Relaxed structures: Sr4NiO6

One point defect at a time was put into Sr4NiO6: Ni vacancy; Sr vacancy (6-fold site). The perfect cell has 44 atoms. Its lattice was held, and the atoms relaxed.

Sr4NiO6 (R-3c), relaxed in PBEsol:
{"group": "R-3c", "cell": {"a": 9.504, "c": 11.746}, "sites": [["Ni", "6b", 0, 0, 0], ["O", "36f", 0.0238, 0.1781, 0.4048], ["Sr", "6a", 0, 0, 0.25], ["Sr", "18e", 0, 0.3714, 0.25]]}

Sr4NiO6 (R-3c), relaxed in r2SCAN+rVV10:
{"group": "R-3c", "cell": {"a": 9.528, "c": 11.786}, "sites": [["Ni", "6b", 0, 0, 0], ["O", "36f", 0.024, 0.1778, 0.4051], ["Sr", "6a", 0, 0, 0.25], ["Sr", "18e", 0, 0.3705, 0.25]]}

A neutral Ni vacancy in Sr4NiO6 (R-3c), 44-atom cell, spin-polarized, relaxed in r2SCAN:
{"group": "R-3", "cell": {"a": 9.573, "c": 23.651}, "sites": [["Ni", "3b", 0, 0, 0.5], ["Ni", "6c", 0, 0, 0.2491], ["O", "18f", 0.0225, 0.8475, 0.5475], ["O", "18f", 0.0239, 0.8195, 0.0551], ["O", "18f", 0.0251, 0.1758, 0.798], ["O", "18f", 0.0275, 0.1779, 0.2969], ["Sr", "6c", 0, 0, 0.1218], ["Sr", "6c", 0, 0, 0.3751], ["Sr", "18f", 0.0012, 0.3784, 0.8725], ["Sr", "18f", 0.0057, 0.6287, 0.625]]}

A neutral Ni vacancy in Sr4NiO6 (R-3c), 44-atom cell, spin-polarized, relaxed in PBEsol:
{"group": "R-3", "cell": {"a": 9.504, "c": 23.491}, "sites": [["Ni", "3b", 0, 0, 0.5], ["Ni", "6c", 0, 0, 0.2482], ["O", "18f", 0.0188, 0.8461, 0.5474], ["O", "18f", 0.0254, 0.1754, 0.7989], ["O", "18f", 0.0303, 0.1775, 0.2962], ["O", "18f", 0.0317, 0.8166, 0.0557], ["Sr", "6c", 0, 0, 0.1176], ["Sr", "6c", 0, 0, 0.3749], ["Sr", "18f", 0.0016, 0.3776, 0.8725], ["Sr", "18f", 0.0096, 0.6274, 0.6257]]}

A neutral Ni vacancy in Sr4NiO6 (R-3c), 44-atom cell, spin-polarized, relaxed in r2SCAN+rVV10:
{"group": "R-3", "cell": {"a": 9.528, "c": 23.571}, "sites": [["Ni", "3b", 0, 0, 0.5], ["Ni", "6c", 0, 0, 0.249], ["O", "18f", 0.0227, 0.847, 0.5476], ["O", "18f", 0.0235, 0.8193, 0.0548], ["O", "18f", 0.0249, 0.1762, 0.7982], ["O", "18f", 0.0271, 0.1784, 0.2968], ["Sr", "6c", 0, 0, 0.1216], ["Sr", "6c", 0, 0, 0.375], ["Sr", "18f", 0.0013, 0.3777, 0.8724], ["Sr", "18f", 0.0059, 0.63, 0.625]]}

A neutral Sr vacancy (6-fold site) in Sr4NiO6 (R-3c), 44-atom cell, spin-polarized, relaxed in r2SCAN:
{"group": "R32", "cell": {"a": 9.573, "c": 23.651}, "sites": [["Ni", "6c", 0, 0, 0.1248], ["Ni", "6c", 0, 0, 0.3743], ["O", "18f", 0.0212, 0.8479, 0.9208], ["O", "18f", 0.0225, 0.1767, 0.1719], ["O", "18f", 0.0227, 0.1757, 0.673], ["O", "18f", 0.0228, 0.8454, 0.4217], ["Sr", "3b", 0, 0, 0.5], ["Sr", "6c", 0, 0, 0.2496], ["Sr", "9d", 0, 0.6422, 0], ["Sr", "9e", 0, 0.6287, 0.5], ["Sr", "18f", 0.0056, 0.3749, 0.7469]]}

A neutral Sr vacancy (6-fold site) in Sr4NiO6 (R-3c), 44-atom cell, spin-polarized, relaxed in PBEsol:
{"group": "R32", "cell": {"a": 9.504, "c": 23.491}, "sites": [["Ni", "6c", 0, 0, 0.1236], ["Ni", "6c", 0, 0, 0.3743], ["O", "18f", 0.0216, 0.8459, 0.921], ["O", "18f", 0.022, 0.176, 0.6733], ["O", "18f", 0.0222, 0.1774, 0.1719], ["O", "18f", 0.0227, 0.8452, 0.4217], ["Sr", "3b", 0, 0, 0.5], ["Sr", "6c", 0, 0, 0.2493], ["Sr", "9d", 0, 0.6434, 0], ["Sr", "9e", 0, 0.6294, 0.5], ["Sr", "18f", 0.0073, 0.3761, 0.7469]]}

A neutral Sr vacancy (6-fold site) in Sr4NiO6 (R-3c), 44-atom cell, spin-polarized, relaxed in r2SCAN+rVV10:
{"group": "R32", "cell": {"a": 9.528, "c": 23.571}, "sites": [["Ni", "6c", 0, 0, 0.1247], ["Ni", "6c", 0, 0, 0.3743], ["O", "18f", 0.0209, 0.8475, 0.9211], ["O", "18f", 0.022, 0.1758, 0.6731], ["O", "18f", 0.0223, 0.1773, 0.172], ["O", "18f", 0.0224, 0.8446, 0.4218], ["Sr", "3b", 0, 0, 0.5], ["Sr", "6c", 0, 0, 0.2496], ["Sr", "9d", 0, 0.6433, 0], ["Sr", "9e", 0, 0.6295, 0.5], ["Sr", "18f", 0.0053, 0.3737, 0.747]]}
